Relaxed surfaces of NdNiB (P4/nmm)

Miller indices refer to the conventional cell with roughly a = 3.5 Å, c = 8.3 Å. A slab's termination, or an adsorbate's site, needn't be the most stable one. Unless it was free, the lattice is the bulk crystal's, which may come from another functional.

A (001) slab (4 B, 4 Nd and 4 Ni atoms), relaxed in r2SCAN:
12
Lattice="3.5201 0 0 0 3.5201 0 0 0 28.8116" pbc="T T F"
Nd 2.64 2.64 7.812
B 0.88 0.88 9.141
Ni 2.64 0.88 10.222
Ni 0.88 2.64 10.222
B 2.64 2.64 11.265
Nd 0.88 0.88 12.668
Nd 2.64 2.64 16.144
B 0.88 0.88 17.547
Ni 2.64 0.88 18.589
Ni 0.88 2.64 18.589
B 2.64 2.64 19.671
Nd 0.88 0.88 20.999
